Relaxed structures: Cr4AgZnSe8

In Cr4AgZnSe8, one Se atom in 16 (next to 1 Ag and 3 Cr) was replaced by Br, I or Bi. All runs used one cell of 28 atoms, in which the atoms and the lattice relaxed.

Cr4AgZnSe8 (I-4m2), spin-polarized, relaxed in r2SCAN:
{"group": "I-4m2", "cell": {"a": 7.5, "c": 10.611}, "sites": [["Ag", "2a", 0, 0, 0], ["Cr", "8i", 0, 0.2518, 0.3741], ["Se", "8i", 0, 0.2312, 0.6155], ["Se", "8i", 0, 0.2763, 0.1383], ["Zn", "2d", 0, 0.5, 0.75]]}

Cr4AgZnSe8 (I-4m2), spin-polarized, relaxed in PBEsol:
{"group": "I-4m2", "cell": {"a": 7.394, "c": 10.465}, "sites": [["Ag", "2a", 0, 0, 0], ["Cr", "8i", 0, 0.2519, 0.374], ["Se", "8i", 0, 0.2298, 0.6147], ["Se", "8i", 0, 0.2765, 0.1385], ["Zn", "2d", 0, 0.5, 0.75]]}

Cr4AgZnSe8 (I-4m2), spin-polarized, relaxed in HSE06:
{"group": "I-4m2", "cell": {"a": 7.514, "c": 10.633}, "sites": [["Ag", "2a", 0, 0, 0], ["Cr", "8i", 0, 0.2516, 0.3742], ["Se", "8i", 0, 0.2299, 0.6148], ["Se", "8i", 0, 0.2772, 0.1388], ["Zn", "2d", 0, 0.5, 0.75]]}

Br substituting for Se (next to 1 Ag and 3 Cr) in Cr4AgZnSe8 (I-4m2), 1 in 16, spin-polarized, relaxed in r2SCAN:
28
Lattice="0 -5.3269 -5.3269 -0.0158 -5.3131 5.3131 -10.6525 -0.0158 0.0158" pbc="T T T"
Se -9.188 -3.869 -3.837
Se -3.845 -6.797 -1.514
Se -9.188 -1.49 -1.458
Cr -1.351 -6.667 -1.36
Br -6.751 -3.925 -1.402
Cr -9.382 -3.992 -1.335
Se -9.44 -6.558 -1.224
Se -1.238 -4.085 -1.242
Ag -10.647 -0.017 0.017
Ag -5.153 -5.515 0.188
Se -4.124 -9.396 1.21
Se -1.254 -6.539 1.213
Se -9.44 -4.103 1.231
Se -6.563 -1.229 1.229
Cr -6.698 -9.307 1.288
Cr -9.351 -6.676 1.349
Cr -1.351 -3.967 1.34
Cr -3.978 -1.32 1.32
Se -6.852 -6.813 1.487
Se -3.845 -3.813 1.47
Se -1.481 -1.459 1.459
Zn -2.692 -7.956 2.629
Zn -8.035 -2.644 2.644
Se -1.478 -3.844 3.844
Cr -6.698 -6.615 3.981
Cr -3.974 -3.968 3.968
Se -4.124 -6.537 4.069
Se -6.577 -4.091 4.091

Br substituting for Se (next to 1 Ag and 3 Cr) in Cr4AgZnSe8 (I-4m2), 1 in 16, spin-polarized, relaxed in PBEsol:
28
Lattice="0 -5.2534 -5.2534 -0.0187 -5.2398 5.2398 -10.5058 -0.0187 0.0187" pbc="T T T"
Se -9.059 -3.815 -3.78
Se -3.793 -6.708 -1.491
Br -6.67 -3.863 -1.39
Se -9.059 -1.473 -1.438
Cr -1.333 -6.581 -1.336
Cr -9.261 -3.939 -1.315
Se -9.318 -6.463 -1.197
Se -1.217 -4.043 -1.211
Ag -10.498 -0.026 0.026
Ag -5.113 -5.41 0.156
Se -4.077 -9.278 1.189
Se -1.234 -6.444 1.191
Se -9.318 -4.056 1.21
Se -6.46 -1.207 1.207
Cr -6.608 -9.177 1.271
Cr -9.229 -6.587 1.334
Cr -1.333 -3.917 1.327
Cr -3.917 -1.304 1.304
Se -1.461 -1.445 1.445
Se -6.763 -6.718 1.464
Se -3.793 -3.762 1.454
Zn -2.658 -7.851 2.597
Zn -7.916 -2.611 2.611
Se -1.456 -3.794 3.794
Cr -6.608 -6.524 3.924
Cr -3.914 -3.918 3.918
Se -4.077 -6.443 4.024
Se -6.471 -4.045 4.045

Br substituting for Se (next to 1 Ag and 3 Cr) in Cr4AgZnSe8 (I-4m2), 1 in 16, spin-polarized, relaxed in HSE06:
28
Lattice="0 -5.3338 -5.3338 -0.0144 -5.3202 5.3202 -10.6778 -0.0144 0.0144" pbc="T T T"
Se -9.203 -3.868 -3.84
Se -3.844 -6.81 -1.518
Se -9.203 -1.493 -1.466
Cr -1.353 -6.67 -1.363
Br -6.775 -3.922 -1.411
Cr -9.392 -3.995 -1.338
Se -9.47 -6.558 -1.222
Se -1.228 -4.094 -1.24
Ag -5.163 -5.523 0.189
Se -4.141 -9.415 1.206
Se -1.245 -6.541 1.207
Se -9.47 -4.112 1.224
Se -6.574 -1.225 1.225
Cr -6.712 -9.321 1.297
Cr -9.367 -6.682 1.349
Cr -1.353 -3.971 1.336
Cr -3.992 -1.322 1.322
Se -6.869 -6.828 1.494
Se -3.844 -3.816 1.476
Se -1.495 -1.462 1.462
Zn -2.696 -7.966 2.632
Zn -8.054 -2.651 2.651
Se -1.494 -3.843 3.843
Cr -6.712 -6.63 3.987
Cr -3.99 -3.974 3.974
Se -4.141 -6.539 4.082
Se -6.588 -4.105 4.105
Ag -10.689 -5.333 5.333

I substituting for Se (next to 1 Ag and 3 Cr) in Cr4AgZnSe8 (I-4m2), 1 in 16, spin-polarized, relaxed in r2SCAN:
28
Lattice="0 -5.3538 -5.3538 -0.0248 -5.3287 5.3287 -10.6864 -0.0249 0.0249" pbc="T T T"
Se -9.225 -3.891 -3.846
Se -3.85 -6.835 -1.543
Se -9.225 -1.508 -1.462
Cr -1.363 -6.698 -1.381
Se -1.284 -4.103 -1.251
Cr -9.463 -4.019 -1.335
I -6.705 -4.025 -1.329
Se -9.495 -6.592 -1.23
Ag -10.676 -0.027 0.027
Ag -5.039 -5.677 0.323
Se -4.148 -9.428 1.185
Cr -6.734 -9.347 1.248
Se -1.273 -6.557 1.204
Se -9.495 -4.124 1.238
Se -6.592 -1.221 1.221
Cr -1.363 -3.973 1.344
Cr -3.998 -1.313 1.313
Cr -9.4 -6.708 1.354
Se -6.897 -6.858 1.505
Se -3.85 -3.811 1.481
Se -1.492 -1.46 1.46
Zn -2.721 -7.977 2.623
Zn -8.085 -2.64 2.64
Se -1.48 -3.853 3.853
Cr -6.734 -6.602 3.993
Cr -3.983 -3.972 3.972
Se -4.148 -6.539 4.074
Se -6.607 -4.074 4.074

I substituting for Se (next to 1 Ag and 3 Cr) in Cr4AgZnSe8 (I-4m2), 1 in 16, spin-polarized, relaxed in PBEsol:
28
Lattice="0 -5.2788 -5.2788 -0.0263 -5.2544 5.2544 -10.5399 -0.0263 0.0263" pbc="T T T"
Se -9.095 -3.836 -3.789
Se -3.794 -6.748 -1.516
Cr -1.34 -6.61 -1.357
Se -9.095 -1.49 -1.443
Cr -9.345 -3.963 -1.316
I -6.634 -3.954 -1.325
Se -9.369 -6.494 -1.203
Se -1.265 -4.06 -1.218
Ag -10.525 -0.034 0.034
Ag -5.016 -5.551 0.272
Se -4.102 -9.31 1.167
Cr -6.643 -9.215 1.228
Se -1.248 -6.461 1.182
Se -9.369 -4.076 1.215
Se -6.488 -1.199 1.199
Cr -9.272 -6.616 1.337
Cr -1.34 -3.922 1.332
Cr -3.938 -1.301 1.301
Se -1.472 -1.445 1.445
Se -6.804 -6.762 1.484
Se -3.794 -3.763 1.469
Zn -2.691 -7.867 2.588
Zn -7.964 -2.604 2.604
Se -1.457 -3.803 3.803
Cr -6.643 -6.506 3.936
Cr -3.921 -3.925 3.925
Se -4.102 -6.446 4.031
Se -6.497 -4.025 4.025

I substituting for Se (next to 1 Ag and 3 Cr) in Cr4AgZnSe8 (I-4m2), 1 in 16, spin-polarized, relaxed in HSE06:
28
Lattice="0 -5.3588 -5.3588 -0.0195 -5.3376 5.3376 -10.7056 -0.0195 0.0195" pbc="T T T"
Se -9.234 -3.886 -3.851
Se -3.849 -6.847 -1.545
Se -9.234 -1.508 -1.473
Cr -1.364 -6.702 -1.38
Cr -9.469 -4.019 -1.34
I -6.725 -4.016 -1.343
Se -9.515 -6.587 -1.227
Se -1.274 -4.113 -1.246
Ag -5.061 -5.664 0.306
Se -4.158 -9.448 1.184
Se -1.26 -6.56 1.201
Se -9.515 -4.132 1.228
Se -6.596 -1.214 1.214
Cr -6.738 -9.358 1.255
Cr -1.364 -3.979 1.343
Cr -4.007 -1.316 1.316
Cr -9.406 -6.712 1.353
Se -6.903 -6.869 1.511
Se -3.849 -3.814 1.489
Se -1.502 -1.466 1.466
Zn -2.717 -7.989 2.63
Zn -8.097 -2.644 2.644
Se -1.491 -3.853 3.853
Cr -6.738 -6.613 3.999
Cr -3.994 -3.978 3.978
Se -4.158 -6.543 4.089
Se -6.609 -4.085 4.085
Ag -10.719 -5.356 5.356

Bi substituting for Se (next to 1 Ag and 3 Cr) in Cr4AgZnSe8 (I-4m2), 1 in 16, spin-polarized, relaxed in r2SCAN:
28
Lattice="0 -5.3119 -5.3119 -0.1528 -5.3261 5.3261 -10.7747 -0.1531 0.1531" pbc="T T T"
Se -9.181 -4.049 -3.616
Se -3.962 -6.796 -1.478
Cr -1.464 -6.7 -1.311
Bi -6.931 -4.039 -1.273
Se -9.181 -1.696 -1.263
Se -1.413 -4.127 -1.185
Cr -9.677 -4.21 -1.102
Se -9.68 -6.74 -1.042
Ag -10.726 -0.202 0.202
Ag -5.27 -5.639 0.327
Se -4.295 -9.417 1.234
Cr -6.831 -9.369 1.252
Se -1.35 -6.587 1.276
Se -6.632 -1.294 1.294
Cr -4.039 -1.339 1.339
Se -9.68 -4.269 1.428
Cr -1.464 -4.001 1.388
Cr -9.553 -6.853 1.541
Se -3.962 -3.834 1.484
Se -1.539 -1.49 1.49
Se -7.044 -6.893 1.581
Zn -2.851 -7.971 2.659
Zn -8.243 -2.68 2.68
Se -1.603 -3.896 3.896
Se -6.708 -4.046 4.046
Cr -4.12 -3.984 3.984
Cr -6.831 -6.563 4.057
Se -4.295 -6.546 4.105

Bi substituting for Se (next to 1 Ag and 3 Cr) in Cr4AgZnSe8 (I-4m2), 1 in 16, spin-polarized, relaxed in PBEsol:
28
Lattice="0 -5.2442 -5.2442 -0.0269 -5.2528 5.2528 -10.5564 -0.0268 0.0268" pbc="T T T"
Se -9.069 -3.855 -3.744
Se -3.797 -6.7 -1.476
Se -9.069 -1.501 -1.389
Cr -1.338 -6.558 -1.331
Cr -9.389 -3.964 -1.28
Bi -6.65 -3.922 -1.322
Se -1.325 -4.039 -1.205
Se -9.374 -6.473 -1.148
Ag -5.118 -5.507 0.263
Se -4.111 -9.292 1.185
Cr -6.632 -9.242 1.17
Se -1.226 -6.449 1.205
Se -9.374 -4.096 1.229
Se -6.472 -1.234 1.234
Cr -1.338 -3.913 1.314
Cr -3.929 -1.309 1.309
Cr -9.261 -6.632 1.387
Se -1.459 -1.443 1.443
Se -3.797 -3.768 1.456
Se -6.788 -6.801 1.556
Zn -2.699 -7.838 2.593
Zn -8.027 -2.587 2.587
Se -1.479 -3.789 3.789
Se -6.49 -3.945 3.945
Cr -3.96 -3.909 3.909
Cr -6.632 -6.414 3.998
Se -4.111 -6.429 4.048
Ag -0.029 -5.239 5.239

Bi substituting for Se (next to 1 Ag and 3 Cr) in Cr4AgZnSe8 (I-4m2), 1 in 16, spin-polarized, relaxed in HSE06:
28
Lattice="0 -5.3408 -5.3408 -0.2061 -5.3311 5.3311 -10.8079 -0.2067 0.2067" pbc="T T T"
Se -9.172 -4.126 -3.546
Se -4 -6.846 -1.488
Cr -1.506 -6.752 -1.309
Bi -7.094 -4.054 -1.287
Se -1.472 -4.18 -1.161
Se -9.172 -1.795 -1.215
Se -9.757 -6.824 -0.996
Cr -9.796 -4.302 -1.039
Ag -5.301 -5.655 0.314
Ag -10.746 -0.293 0.293
Se -4.349 -9.466 1.223
Cr -6.878 -9.394 1.239
Se -1.374 -6.62 1.279
Se -6.646 -1.292 1.292
Cr -1.506 -4.032 1.411
Cr -4.058 -1.358 1.358
Se -9.757 -4.345 1.483
Se -4 -3.853 1.505
Se -1.561 -1.522 1.522
Cr -9.607 -6.927 1.586
Se -7.099 -6.913 1.572
Zn -2.916 -7.996 2.655
Zn -8.289 -2.704 2.704
Se -1.633 -3.919 3.919
Cr -4.154 -4.003 4.003
Cr -6.878 -6.58 4.053
Se -4.349 -6.564 4.125
Se -6.737 -4.059 4.059
